Relaxed structures from a DFT study of CH2CHCH2 adsorbed on Ir(111) precovered with 3.7 CH3C per nm²

They can include metastable forms and reference structures, such as a clean host or a free molecule. Learned potentials proposed many of the starting structures, and made any amorphous part.

A slab (C12H18Ir150), relaxed in rev-vdW-DF2 with the first 100 atoms held:
180
Lattice="13.643 0 0 -6.8215 11.8152 0 0 0 27.5" pbc="T T F"
Ir 1.364 0.788 6
Ir 4.093 0.788 6
Ir 6.821 0.788 6
Ir 9.55 0.788 6
Ir 12.279 0.788 6
Ir 0 3.151 6
Ir 2.729 3.151 6
Ir 5.457 3.151 6
Ir 8.186 3.151 6
Ir 10.914 3.151 6
Ir -1.364 5.514 6
Ir 1.364 5.514 6
Ir 4.093 5.514 6
Ir 6.822 5.514 6
Ir 9.55 5.514 6
Ir -2.729 7.877 6
Ir 0 7.877 6
Ir 2.729 7.877 6
Ir 5.457 7.877 6
Ir 8.186 7.877 6
Ir -4.093 10.24 6
Ir -1.364 10.24 6
Ir 1.364 10.24 6
Ir 4.093 10.24 6
Ir 6.822 10.24 6
Ir 0 0 8.228
Ir 2.729 0 8.228
Ir 5.457 0 8.228
Ir 8.186 0 8.228
Ir 10.914 0 8.228
Ir -1.364 2.363 8.228
Ir 1.364 2.363 8.228
Ir 4.093 2.363 8.228
Ir 6.822 2.363 8.228
Ir 9.55 2.363 8.228
Ir -2.729 4.726 8.228
Ir 0 4.726 8.228
Ir 2.729 4.726 8.228
Ir 5.457 4.726 8.228
Ir 8.186 4.726 8.228
Ir -4.093 7.089 8.228
Ir -1.364 7.089 8.228
Ir 1.364 7.089 8.228
Ir 4.093 7.089 8.228
Ir 6.821 7.089 8.228
Ir -5.457 9.452 8.228
Ir -2.729 9.452 8.228
Ir 0 9.452 8.228
Ir 2.729 9.452 8.228
Ir 5.457 9.452 8.228
Ir 0 1.575 10.456
Ir 2.729 1.575 10.456
Ir 5.457 1.575 10.456
Ir 8.186 1.575 10.456
Ir 10.914 1.575 10.456
Ir -1.364 3.938 10.456
Ir 1.364 3.938 10.456
Ir 4.093 3.938 10.456
Ir 6.822 3.938 10.456
Ir 9.55 3.938 10.456
Ir -2.729 6.301 10.456
Ir 0 6.301 10.456
Ir 2.729 6.301 10.456
Ir 5.457 6.301 10.456
Ir 8.186 6.301 10.456
Ir -4.093 8.665 10.456
Ir -1.364 8.665 10.456
Ir 1.364 8.665 10.456
Ir 4.093 8.665 10.456
Ir 6.821 8.665 10.456
Ir -5.457 11.027 10.456
Ir -2.729 11.027 10.456
Ir 0 11.027 10.456
Ir 2.729 11.027 10.456
Ir 5.457 11.027 10.456
Ir 1.364 0.788 12.684
Ir 4.093 0.788 12.684
Ir 6.821 0.788 12.684
Ir 9.55 0.788 12.684
Ir 12.279 0.788 12.684
Ir 0 3.151 12.684
Ir 2.729 3.151 12.684
Ir 5.457 3.151 12.684
Ir 8.186 3.151 12.684
Ir 10.914 3.151 12.684
Ir -1.364 5.514 12.684
Ir 1.364 5.514 12.684
Ir 4.093 5.514 12.684
Ir 6.822 5.514 12.684
Ir 9.55 5.514 12.684
Ir -2.729 7.877 12.684
Ir 0 7.877 12.684
Ir 2.729 7.877 12.684
Ir 5.457 7.877 12.684
Ir 8.186 7.877 12.684
Ir -4.093 10.24 12.684
Ir -1.364 10.24 12.684
Ir 1.364 10.24 12.684
Ir 4.093 10.24 12.684
Ir 6.822 10.24 12.684
Ir 5.457 0.003 14.886
Ir -1.364 2.365 14.878
Ir 1.366 2.372 14.895
Ir 4.082 2.357 14.906
Ir 6.833 2.356 14.903
Ir 9.548 2.369 14.893
Ir 0.009 4.72 14.904
Ir 2.73 4.725 14.885
Ir 5.457 4.738 14.906
Ir 8.184 4.725 14.886
Ir 10.907 4.724 14.905
Ir -1.363 7.088 14.887
Ir 1.374 7.084 14.905
Ir 4.086 7.083 14.895
Ir 6.83 7.085 14.893
Ir 9.543 7.082 14.907
Ir -5.454 9.45 14.878
Ir -2.726 9.462 14.907
Ir -0.002 9.46 14.905
Ir 2.727 9.45 14.878
Ir 5.457 9.465 14.906
Ir -4.085 11.81 14.893
Ir 1.357 11.814 14.893
Ir 4.105 11.808 14.908
Ir 6.81 11.809 14.906
Ir 2.691 1.553 17.074
Ir 8.229 1.55 17.074
Ir -2.699 6.317 17.077
Ir -0.028 6.317 17.081
Ir 5.458 6.345 17.074
Ir -1.363 8.63 17.077
Ir 5.46 11.026 17.063
Ir 0.045 1.557 17.172
Ir 5.457 1.623 17.172
Ir 10.875 1.566 17.167
Ir 1.36 3.937 17.155
Ir 4.141 3.91 17.168
Ir 6.78 3.915 17.172
Ir 9.56 3.932 17.157
Ir -1.363 3.979 17.161
Ir 2.728 6.306 17.155
Ir 8.185 6.306 17.153
Ir -4.051 8.641 17.175
Ir 1.33 8.644 17.162
Ir 4.132 8.635 17.172
Ir 6.792 8.639 17.163
Ir -2.733 11.025 17.153
Ir 0.01 11.022 17.157
Ir -5.45 11.066 17.162
Ir 2.717 11.067 17.166
C 5.461 0.012 18.408
C -1.359 2.357 18.394
C 2.75 4.714 18.407
C 8.177 4.716 18.408
C -5.458 9.453 18.395
C 2.736 9.451 18.394
C -1.36 2.365 19.887
C 2.739 4.72 19.899
C 8.192 4.725 19.9
C 2.729 9.45 19.887
C 8.182 9.456 19.888
C -1.361 11.81 19.9
H 4.565 0.507 20.289
H 6.355 0.509 20.29
H 12.283 1.332 20.275
H -0.464 2.884 20.267
H 11.387 2.884 20.266
H 2.738 3.687 20.286
H 8.196 3.693 20.29
H 1.839 5.238 20.271
H 3.632 5.238 20.287
H 7.3 5.243 20.29
H 9.092 5.245 20.27
H 2.735 8.415 20.269
H 8.178 8.422 20.272
H -4.564 9.97 20.271
H 1.828 9.96 20.265
H 3.619 9.973 20.274
H 7.287 9.976 20.268
H -1.36 10.77 20.27

A slab (C12H18Ir150), relaxed in rev-vdW-DF2 with the first 100 atoms held:
180
Lattice="13.643 0 0 -6.8215 11.8152 0 0 0 27.5" pbc="T T F"
Ir 1.364 0.788 6
Ir 4.093 0.788 6
Ir 6.821 0.788 6
Ir 9.55 0.788 6
Ir 12.279 0.788 6
Ir 0 3.151 6
Ir 2.729 3.151 6
Ir 5.457 3.151 6
Ir 8.186 3.151 6
Ir 10.914 3.151 6
Ir -1.364 5.514 6
Ir 1.364 5.514 6
Ir 4.093 5.514 6
Ir 6.822 5.514 6
Ir 9.55 5.514 6
Ir -2.729 7.877 6
Ir 0 7.877 6
Ir 2.729 7.877 6
Ir 5.457 7.877 6
Ir 8.186 7.877 6
Ir -4.093 10.24 6
Ir -1.364 10.24 6
Ir 1.364 10.24 6
Ir 4.093 10.24 6
Ir 6.822 10.24 6
Ir 0 0 8.228
Ir 2.729 0 8.228
Ir 5.457 0 8.228
Ir 8.186 0 8.228
Ir 10.914 0 8.228
Ir -1.364 2.363 8.228
Ir 1.364 2.363 8.228
Ir 4.093 2.363 8.228
Ir 6.822 2.363 8.228
Ir 9.55 2.363 8.228
Ir -2.729 4.726 8.228
Ir 0 4.726 8.228
Ir 2.729 4.726 8.228
Ir 5.457 4.726 8.228
Ir 8.186 4.726 8.228
Ir -4.093 7.089 8.228
Ir -1.364 7.089 8.228
Ir 1.364 7.089 8.228
Ir 4.093 7.089 8.228
Ir 6.821 7.089 8.228
Ir -5.457 9.452 8.228
Ir -2.729 9.452 8.228
Ir 0 9.452 8.228
Ir 2.729 9.452 8.228
Ir 5.457 9.452 8.228
Ir 0 1.575 10.456
Ir 2.729 1.575 10.456
Ir 5.457 1.575 10.456
Ir 8.186 1.575 10.456
Ir 10.914 1.575 10.456
Ir -1.364 3.938 10.456
Ir 1.364 3.938 10.456
Ir 4.093 3.938 10.456
Ir 6.822 3.938 10.456
Ir 9.55 3.938 10.456
Ir -2.729 6.301 10.456
Ir 0 6.301 10.456
Ir 2.729 6.301 10.456
Ir 5.457 6.301 10.456
Ir 8.186 6.301 10.456
Ir -4.093 8.665 10.456
Ir -1.364 8.665 10.456
Ir 1.364 8.665 10.456
Ir 4.093 8.665 10.456
Ir 6.821 8.665 10.456
Ir -5.457 11.027 10.456
Ir -2.729 11.027 10.456
Ir 0 11.027 10.456
Ir 2.729 11.027 10.456
Ir 5.457 11.027 10.456
Ir 1.364 0.788 12.684
Ir 4.093 0.788 12.684
Ir 6.821 0.788 12.684
Ir 9.55 0.788 12.684
Ir 12.279 0.788 12.684
Ir 0 3.151 12.684
Ir 2.729 3.151 12.684
Ir 5.457 3.151 12.684
Ir 8.186 3.151 12.684
Ir 10.914 3.151 12.684
Ir -1.364 5.514 12.684
Ir 1.364 5.514 12.684
Ir 4.093 5.514 12.684
Ir 6.822 5.514 12.684
Ir 9.55 5.514 12.684
Ir -2.729 7.877 12.684
Ir 0 7.877 12.684
Ir 2.729 7.877 12.684
Ir 5.457 7.877 12.684
Ir 8.186 7.877 12.684
Ir -4.093 10.24 12.684
Ir -1.364 10.24 12.684
Ir 1.364 10.24 12.684
Ir 4.093 10.24 12.684
Ir 6.822 10.24 12.684
Ir 5.452 0.004 14.887
Ir -1.368 2.368 14.918
Ir 1.367 2.368 14.909
Ir 4.088 2.365 14.887
Ir 6.822 2.379 14.902
Ir 9.557 2.363 14.884
Ir -2.719 4.722 14.883
Ir -0.009 4.728 14.914
Ir 2.729 4.722 14.87
Ir 5.453 4.72 14.907
Ir 8.193 4.72 14.896
Ir -4.093 7.095 14.902
Ir -1.363 7.087 14.881
Ir 1.368 7.097 14.901
Ir 4.083 7.091 14.898
Ir 6.83 7.093 14.9
Ir -2.739 9.449 14.897
Ir 0.011 9.448 14.907
Ir 2.728 9.451 14.881
Ir 5.458 9.469 14.909
Ir 8.184 9.453 14.888
Ir -4.083 11.808 14.903
Ir 1.372 11.81 14.897
Ir 4.087 11.811 14.898
Ir 6.82 11.803 14.875
Ir 6.818 3.974 17.069
Ir 2.715 6.245 17.076
Ir 5.454 6.314 17.091
Ir 8.196 6.263 17.079
Ir -2.699 11.008 17.068
Ir -0.031 11.056 17.081
Ir 5.463 11.083 17.066
Ir 2.731 1.548 17.176
Ir 10.912 1.537 17.177
Ir 0.012 1.564 17.186
Ir 5.51 1.56 17.165
Ir 8.148 1.554 17.157
Ir -1.347 3.923 17.185
Ir 1.343 3.969 17.185
Ir 4.085 3.983 17.152
Ir 9.557 3.985 17.158
Ir -2.764 6.286 17.157
Ir 0.039 6.326 17.178
Ir 4.14 8.634 17.168
Ir 6.776 8.641 17.163
Ir -4.091 8.666 17.156
Ir -1.37 8.713 17.158
Ir 1.367 8.659 17.156
Ir 2.732 11.028 17.154
Ir -5.465 11.092 17.159
C 4.122 2.373 18.394
C 9.533 2.373 18.397
C -1.371 7.106 18.397
C 2.752 9.439 18.407
C 8.163 9.471 18.388
C 0.009 3.144 18.469
C 4.151 2.395 19.887
C 9.511 2.385 19.89
C -1.39 7.121 19.89
C 2.749 9.444 19.9
C 8.169 9.474 19.882
C 0.03 3.117 19.959
H 5.07 2.887 20.244
H 4.123 1.368 20.286
H 9.534 1.354 20.282
H 0.912 2.562 20.32
H 8.597 2.881 20.256
H 10.383 2.933 20.282
H 3.286 2.954 20.28
H -1.433 6.092 20.284
H -0.484 7.613 20.28
H -2.274 7.669 20.255
H 2.756 8.412 20.287
H 8.162 8.441 20.266
H -4.574 9.988 20.259
H 1.85 9.959 20.277
H 3.642 9.966 20.283
H 7.279 9.998 20.267
H -0.871 2.615 20.35
H 0.072 4.141 20.366

A slab (C12H18Ir150), relaxed in rev-vdW-DF2 with the first 100 atoms held:
180
Lattice="13.643 0 0 -6.8215 11.8152 0 0 0 27.5" pbc="T T F"
Ir 1.364 0.788 6
Ir 4.093 0.788 6
Ir 6.821 0.788 6
Ir 9.55 0.788 6
Ir 12.279 0.788 6
Ir 0 3.151 6
Ir 2.729 3.151 6
Ir 5.457 3.151 6
Ir 8.186 3.151 6
Ir 10.914 3.151 6
Ir -1.364 5.514 6
Ir 1.364 5.514 6
Ir 4.093 5.514 6
Ir 6.822 5.514 6
Ir 9.55 5.514 6
Ir -2.729 7.877 6
Ir 0 7.877 6
Ir 2.729 7.877 6
Ir 5.457 7.877 6
Ir 8.186 7.877 6
Ir -4.093 10.24 6
Ir -1.364 10.24 6
Ir 1.364 10.24 6
Ir 4.093 10.24 6
Ir 6.822 10.24 6
Ir 0 0 8.228
Ir 2.729 0 8.228
Ir 5.457 0 8.228
Ir 8.186 0 8.228
Ir 10.914 0 8.228
Ir -1.364 2.363 8.228
Ir 1.364 2.363 8.228
Ir 4.093 2.363 8.228
Ir 6.822 2.363 8.228
Ir 9.55 2.363 8.228
Ir -2.729 4.726 8.228
Ir 0 4.726 8.228
Ir 2.729 4.726 8.228
Ir 5.457 4.726 8.228
Ir 8.186 4.726 8.228
Ir -4.093 7.089 8.228
Ir -1.364 7.089 8.228
Ir 1.364 7.089 8.228
Ir 4.093 7.089 8.228
Ir 6.821 7.089 8.228
Ir -5.457 9.452 8.228
Ir -2.729 9.452 8.228
Ir 0 9.452 8.228
Ir 2.729 9.452 8.228
Ir 5.457 9.452 8.228
Ir 0 1.575 10.456
Ir 2.729 1.575 10.456
Ir 5.457 1.575 10.456
Ir 8.186 1.575 10.456
Ir 10.914 1.575 10.456
Ir -1.364 3.938 10.456
Ir 1.364 3.938 10.456
Ir 4.093 3.938 10.456
Ir 6.822 3.938 10.456
Ir 9.55 3.938 10.456
Ir -2.729 6.301 10.456
Ir 0 6.301 10.456
Ir 2.729 6.301 10.456
Ir 5.457 6.301 10.456
Ir 8.186 6.301 10.456
Ir -4.093 8.665 10.456
Ir -1.364 8.665 10.456
Ir 1.364 8.665 10.456
Ir 4.093 8.665 10.456
Ir 6.821 8.665 10.456
Ir -5.457 11.027 10.456
Ir -2.729 11.027 10.456
Ir 0 11.027 10.456
Ir 2.729 11.027 10.456
Ir 5.457 11.027 10.456
Ir 1.364 0.788 12.684
Ir 4.093 0.788 12.684
Ir 6.821 0.788 12.684
Ir 9.55 0.788 12.684
Ir 12.279 0.788 12.684
Ir 0 3.151 12.684
Ir 2.729 3.151 12.684
Ir 5.457 3.151 12.684
Ir 8.186 3.151 12.684
Ir 10.914 3.151 12.684
Ir -1.364 5.514 12.684
Ir 1.364 5.514 12.684
Ir 4.093 5.514 12.684
Ir 6.822 5.514 12.684
Ir 9.55 5.514 12.684
Ir -2.729 7.877 12.684
Ir 0 7.877 12.684
Ir 2.729 7.877 12.684
Ir 5.457 7.877 12.684
Ir 8.186 7.877 12.684
Ir -4.093 10.24 12.684
Ir -1.364 10.24 12.684
Ir 1.364 10.24 12.684
Ir 4.093 10.24 12.684
Ir 6.822 10.24 12.684
Ir 0.003 0.003 14.884
Ir 2.732 0.008 14.905
Ir 5.452 0.009 14.905
Ir 8.184 0.001 14.88
Ir 10.915 0.013 14.902
Ir -1.351 2.357 14.903
Ir 1.362 2.362 14.906
Ir 4.087 2.366 14.879
Ir 6.812 2.363 14.905
Ir 9.553 2.353 14.893
Ir -2.73 4.735 14.904
Ir 0.001 4.726 14.874
Ir 2.728 4.729 14.906
Ir 5.452 4.719 14.905
Ir 8.194 4.728 14.891
Ir -4.092 7.089 14.884
Ir -1.373 7.086 14.904
Ir 1.377 7.08 14.903
Ir 4.092 7.085 14.884
Ir 6.818 7.101 14.903
Ir -2.726 9.444 14.891
Ir 2.718 9.445 14.902
Ir 5.464 9.448 14.902
Ir 8.174 9.449 14.903
Ir 0.01 9.455 14.893
Ir 10.916 1.61 17.072
Ir 9.556 3.897 17.081
Ir 6.86 3.959 17.087
Ir 1.335 8.646 17.072
Ir -1.325 8.681 17.081
Ir 6.825 8.662 17.06
Ir -2.727 10.984 17.087
Ir 0.004 1.57 17.151
Ir 2.716 1.578 17.153
Ir 5.473 1.566 17.156
Ir 8.175 1.617 17.162
Ir -1.411 3.922 17.164
Ir 1.364 3.939 17.16
Ir 4.084 3.948 17.153
Ir -2.724 6.299 17.156
Ir 2.735 6.3 17.151
Ir 5.503 6.269 17.174
Ir 8.145 6.281 17.165
Ir -0.009 6.351 17.164
Ir -4.096 8.71 17.165
Ir 4.089 8.715 17.169
Ir -5.406 11.004 17.174
Ir -0.042 11.016 17.163
Ir 2.768 11.005 17.166
Ir 5.412 11.006 17.169
C 4.102 2.358 18.41
C -0.022 4.739 18.398
C 4.115 7.101 18.403
C 9.536 7.097 18.396
C 1.367 11.814 18.39
C 6.822 11.79 18.403
C 8.176 0.006 19.883
C 4.101 2.359 19.902
C -0.024 4.74 19.891
C 4.105 7.091 19.896
C 9.539 7.096 19.889
C 6.825 11.803 19.896
H 0.905 0.502 20.271
H 7.277 0.524 20.255
H 9.068 0.526 20.27
H 12.755 0.513 20.276
H 4.109 1.325 20.286
H 3.2 2.869 20.283
H 4.991 2.885 20.286
H -0.025 3.705 20.273
H -0.919 5.256 20.274
H 0.871 5.258 20.273
H 4.112 6.055 20.272
H 9.537 6.061 20.27
H -3.209 7.614 20.27
H 3.203 7.6 20.276
H 4.993 7.613 20.29
H 8.644 7.612 20.274
H 1.351 10.789 20.27
H 6.82 10.774 20.29

A slab (C12H18Ir150), relaxed in rev-vdW-DF2 with the first 100 atoms held:
180
Lattice="13.643 0 0 -6.8215 11.8152 0 0 0 27.5" pbc="T T F"
Ir 1.364 0.788 6
Ir 4.093 0.788 6
Ir 6.821 0.788 6
Ir 9.55 0.788 6
Ir 12.279 0.788 6
Ir 0 3.151 6
Ir 2.729 3.151 6
Ir 5.457 3.151 6
Ir 8.186 3.151 6
Ir 10.914 3.151 6
Ir -1.364 5.514 6
Ir 1.364 5.514 6
Ir 4.093 5.514 6
Ir 6.822 5.514 6
Ir 9.55 5.514 6
Ir -2.729 7.877 6
Ir 0 7.877 6
Ir 2.729 7.877 6
Ir 5.457 7.877 6
Ir 8.186 7.877 6
Ir -4.093 10.24 6
Ir -1.364 10.24 6
Ir 1.364 10.24 6
Ir 4.093 10.24 6
Ir 6.822 10.24 6
Ir 0 0 8.228
Ir 2.729 0 8.228
Ir 5.457 0 8.228
Ir 8.186 0 8.228
Ir 10.914 0 8.228
Ir -1.364 2.363 8.228
Ir 1.364 2.363 8.228
Ir 4.093 2.363 8.228
Ir 6.822 2.363 8.228
Ir 9.55 2.363 8.228
Ir -2.729 4.726 8.228
Ir 0 4.726 8.228
Ir 2.729 4.726 8.228
Ir 5.457 4.726 8.228
Ir 8.186 4.726 8.228
Ir -4.093 7.089 8.228
Ir -1.364 7.089 8.228
Ir 1.364 7.089 8.228
Ir 4.093 7.089 8.228
Ir 6.821 7.089 8.228
Ir -5.457 9.452 8.228
Ir -2.729 9.452 8.228
Ir 0 9.452 8.228
Ir 2.729 9.452 8.228
Ir 5.457 9.452 8.228
Ir 0 1.575 10.456
Ir 2.729 1.575 10.456
Ir 5.457 1.575 10.456
Ir 8.186 1.575 10.456
Ir 10.914 1.575 10.456
Ir -1.364 3.938 10.456
Ir 1.364 3.938 10.456
Ir 4.093 3.938 10.456
Ir 6.822 3.938 10.456
Ir 9.55 3.938 10.456
Ir -2.729 6.301 10.456
Ir 0 6.301 10.456
Ir 2.729 6.301 10.456
Ir 5.457 6.301 10.456
Ir 8.186 6.301 10.456
Ir -4.093 8.665 10.456
Ir -1.364 8.665 10.456
Ir 1.364 8.665 10.456
Ir 4.093 8.665 10.456
Ir 6.821 8.665 10.456
Ir -5.457 11.027 10.456
Ir -2.729 11.027 10.456
Ir 0 11.027 10.456
Ir 2.729 11.027 10.456
Ir 5.457 11.027 10.456
Ir 1.364 0.788 12.684
Ir 4.093 0.788 12.684
Ir 6.821 0.788 12.684
Ir 9.55 0.788 12.684
Ir 12.279 0.788 12.684
Ir 0 3.151 12.684
Ir 2.729 3.151 12.684
Ir 5.457 3.151 12.684
Ir 8.186 3.151 12.684
Ir 10.914 3.151 12.684
Ir -1.364 5.514 12.684
Ir 1.364 5.514 12.684
Ir 4.093 5.514 12.684
Ir 6.822 5.514 12.684
Ir 9.55 5.514 12.684
Ir -2.729 7.877 12.684
Ir 0 7.877 12.684
Ir 2.729 7.877 12.684
Ir 5.457 7.877 12.684
Ir 8.186 7.877 12.684
Ir -4.093 10.24 12.684
Ir -1.364 10.24 12.684
Ir 1.364 10.24 12.684
Ir 4.093 10.24 12.684
Ir 6.822 10.24 12.684
Ir 5.465 0.004 14.895
Ir 8.189 0.001 14.879
Ir 10.916 0.013 14.901
Ir -1.364 2.369 14.878
Ir 1.367 2.371 14.902
Ir 4.083 2.367 14.897
Ir 6.83 2.358 14.899
Ir 9.55 2.363 14.907
Ir -2.727 4.727 14.913
Ir -0.002 4.724 14.906
Ir 2.726 4.726 14.879
Ir 5.459 4.74 14.908
Ir 8.192 4.723 14.88
Ir -4.092 7.085 14.907
Ir -1.37 7.087 14.88
Ir 1.354 7.086 14.899
Ir 4.095 7.079 14.898
Ir 6.834 7.082 14.899
Ir -5.455 9.449 14.879
Ir 0.014 9.443 14.909
Ir -2.734 9.45 14.9
Ir 2.721 9.454 14.897
Ir 5.464 9.457 14.897
Ir -4.091 11.805 14.894
Ir 6.807 11.809 14.908
Ir 2.721 1.531 17.082
Ir 5.424 1.602 17.08
Ir 8.19 1.565 17.149
Ir 1.368 3.947 17.15
Ir 5.457 6.337 17.074
Ir 1.4 8.645 17.073
Ir 4.094 8.667 17.085
Ir -2.682 11.041 17.078
Ir 5.427 11.006 17.071
Ir 0.061 1.551 17.173
Ir 10.908 1.574 17.155
Ir -1.358 3.939 17.152
Ir 4.142 3.913 17.168
Ir 6.779 3.902 17.165
Ir 9.556 3.928 17.161
Ir -2.733 6.306 17.151
Ir 0.012 6.298 17.161
Ir 8.183 6.305 17.154
Ir 2.724 6.351 17.164
Ir 6.782 8.637 17.163
Ir -4.094 8.662 17.156
Ir -1.377 8.721 17.169
Ir -0.038 11.005 17.171
Ir 2.775 11.001 17.173
Ir -5.46 11.073 17.165
C -1.339 2.343 18.407
C 2.761 4.737 18.396
C 8.166 4.714 18.408
C -1.357 7.112 18.408
C 8.165 9.466 18.398
C 1.368 11.784 18.404
C -1.349 2.351 19.899
C 2.751 4.74 19.888
C 8.169 4.718 19.9
C -1.362 7.103 19.899
C 8.165 9.456 19.89
C 1.373 11.795 19.896
H 7.295 0.49 20.278
H 9.089 0.505 20.27
H 12.289 1.319 20.288
H -0.454 2.866 20.286
H 11.396 2.873 20.271
H 2.759 3.706 20.273
H 8.169 3.686 20.286
H 7.275 5.236 20.285
H 9.067 5.237 20.277
H 1.849 5.251 20.262
H 3.638 5.267 20.277
H -1.363 6.066 20.275
H -2.258 7.619 20.283
H -0.468 7.618 20.29
H 8.174 8.418 20.264
H -4.59 9.982 20.276
H 7.263 9.959 20.276
H 1.385 10.764 20.286

A slab (C15H23Ir150), relaxed in rev-vdW-DF2 with the first 100 atoms held:
188
Lattice="13.643 0 0 -6.8215 11.8152 0 0 0 27.5" pbc="T T F"
Ir 1.364 0.788 6
Ir 4.093 0.788 6
Ir 6.821 0.788 6
Ir 9.55 0.788 6
Ir 12.279 0.788 6
Ir 0 3.151 6
Ir 2.729 3.151 6
Ir 5.457 3.151 6
Ir 8.186 3.151 6
Ir 10.914 3.151 6
Ir -1.364 5.514 6
Ir 1.364 5.514 6
Ir 4.093 5.514 6
Ir 6.822 5.514 6
Ir 9.55 5.514 6
Ir -2.729 7.877 6
Ir 0 7.877 6
Ir 2.729 7.877 6
Ir 5.457 7.877 6
Ir 8.186 7.877 6
Ir -4.093 10.24 6
Ir -1.364 10.24 6
Ir 1.364 10.24 6
Ir 4.093 10.24 6
Ir 6.822 10.24 6
Ir 0 0 8.228
Ir 2.729 0 8.228
Ir 5.457 0 8.228
Ir 8.186 0 8.228
Ir 10.914 0 8.228
Ir -1.364 2.363 8.228
Ir 1.364 2.363 8.228
Ir 4.093 2.363 8.228
Ir 6.822 2.363 8.228
Ir 9.55 2.363 8.228
Ir -2.729 4.726 8.228
Ir 0 4.726 8.228
Ir 2.729 4.726 8.228
Ir 5.457 4.726 8.228
Ir 8.186 4.726 8.228
Ir -4.093 7.089 8.228
Ir -1.364 7.089 8.228
Ir 1.364 7.089 8.228
Ir 4.093 7.089 8.228
Ir 6.821 7.089 8.228
Ir -5.457 9.452 8.228
Ir -2.729 9.452 8.228
Ir 0 9.452 8.228
Ir 2.729 9.452 8.228
Ir 5.457 9.452 8.228
Ir 0 1.575 10.456
Ir 2.729 1.575 10.456
Ir 5.457 1.575 10.456
Ir 8.186 1.575 10.456
Ir 10.914 1.575 10.456
Ir -1.364 3.938 10.456
Ir 1.364 3.938 10.456
Ir 4.093 3.938 10.456
Ir 6.822 3.938 10.456
Ir 9.55 3.938 10.456
Ir -2.729 6.301 10.456
Ir 0 6.301 10.456
Ir 2.729 6.301 10.456
Ir 5.457 6.301 10.456
Ir 8.186 6.301 10.456
Ir -4.093 8.665 10.456
Ir -1.364 8.665 10.456
Ir 1.364 8.665 10.456
Ir 4.093 8.665 10.456
Ir 6.821 8.665 10.456
Ir -5.457 11.027 10.456
Ir -2.729 11.027 10.456
Ir 0 11.027 10.456
Ir 2.729 11.027 10.456
Ir 5.457 11.027 10.456
Ir 1.364 0.788 12.684
Ir 4.093 0.788 12.684
Ir 6.821 0.788 12.684
Ir 9.55 0.788 12.684
Ir 12.279 0.788 12.684
Ir 0 3.151 12.684
Ir 2.729 3.151 12.684
Ir 5.457 3.151 12.684
Ir 8.186 3.151 12.684
Ir 10.914 3.151 12.684
Ir -1.364 5.514 12.684
Ir 1.364 5.514 12.684
Ir 4.093 5.514 12.684
Ir 6.822 5.514 12.684
Ir 9.55 5.514 12.684
Ir -2.729 7.877 12.684
Ir 0 7.877 12.684
Ir 2.729 7.877 12.684
Ir 5.457 7.877 12.684
Ir 8.186 7.877 12.684
Ir -4.093 10.24 12.684
Ir -1.364 10.24 12.684
Ir 1.364 10.24 12.684
Ir 4.093 10.24 12.684
Ir 6.822 10.24 12.684
Ir 2.726 0.003 14.877
Ir 5.455 0.013 14.901
Ir 8.188 0.001 14.88
Ir 10.915 0.002 14.906
Ir 13.642 -0.001 14.904
Ir 1.359 2.365 14.898
Ir 4.094 2.363 14.909
Ir 6.831 2.357 14.894
Ir 9.55 2.363 14.908
Ir 12.275 2.364 14.875
Ir -2.728 4.728 14.904
Ir -0.001 4.721 14.899
Ir 2.735 4.732 14.917
Ir 5.451 4.728 14.907
Ir 8.187 4.724 14.876
Ir -4.085 7.085 14.892
Ir -1.361 7.087 14.88
Ir 1.377 7.082 14.93
Ir 4.09 7.087 14.912
Ir 6.801 7.078 14.906
Ir -2.74 9.446 14.904
Ir 0.013 9.442 14.898
Ir -5.456 9.463 14.895
Ir 2.723 9.459 14.893
Ir 5.457 9.456 14.873
Ir 5.465 1.607 17.069
Ir 8.186 1.582 17.149
Ir 1.359 3.938 17.063
Ir -2.73 6.301 17.147
Ir 5.465 6.31 17.05
Ir -4.129 8.646 17.071
Ir 1.395 8.667 17.066
Ir -5.462 11.032 17.147
Ir 5.458 11.031 17.148
Ir 0.012 1.565 17.162
Ir 2.715 1.615 17.152
Ir 10.905 1.575 17.15
Ir 4.093 3.911 17.177
Ir 6.787 3.909 17.153
Ir 9.552 3.941 17.156
Ir -1.377 3.952 17.157
Ir 0.018 6.271 17.154
Ir 8.186 6.351 17.162
Ir 6.87 8.645 17.173
Ir -1.365 8.714 17.168
Ir 4.051 8.67 17.152
Ir -2.682 11.005 17.165
Ir -0.05 11.004 17.171
Ir 2.736 11.027 17.161
Ir 2.712 6.321 17.284
C 2.75 0.008 18.392
C -1.363 2.362 18.413
C 8.159 4.739 18.395
C -1.352 7.106 18.399
C 5.459 9.432 18.397
C 1.346 11.809 18.407
C 3.921 4.234 19.28
C 3.721 5.687 19.294
C 2.465 6.342 19.437
H 4.627 6.298 19.434
H 3.064 3.666 19.666
H 4.864 3.914 19.743
H 1.603 5.74 19.741
H 2.453 7.375 19.795
C 2.736 0.019 19.886
C 8.177 0.008 19.9
C 12.271 2.358 19.906
C 8.16 4.73 19.888
C -1.358 7.086 19.892
C 5.452 9.457 19.89
H 1.832 0.531 20.256
H 3.624 0.547 20.274
H 7.285 0.53 20.286
H 9.078 0.526 20.271
H 12.27 1.322 20.286
H -0.48 2.874 20.298
H 11.372 2.873 20.285
H 8.169 3.693 20.265
H 7.263 5.239 20.281
H 9.051 5.255 20.274
H -1.362 6.047 20.262
H -2.254 7.601 20.278
H -0.467 7.6 20.289
H 5.45 8.433 20.301
H 4.556 9.985 20.26
H 6.349 9.976 20.269
H -4.077 10.804 20.277
H 1.353 10.793 20.295
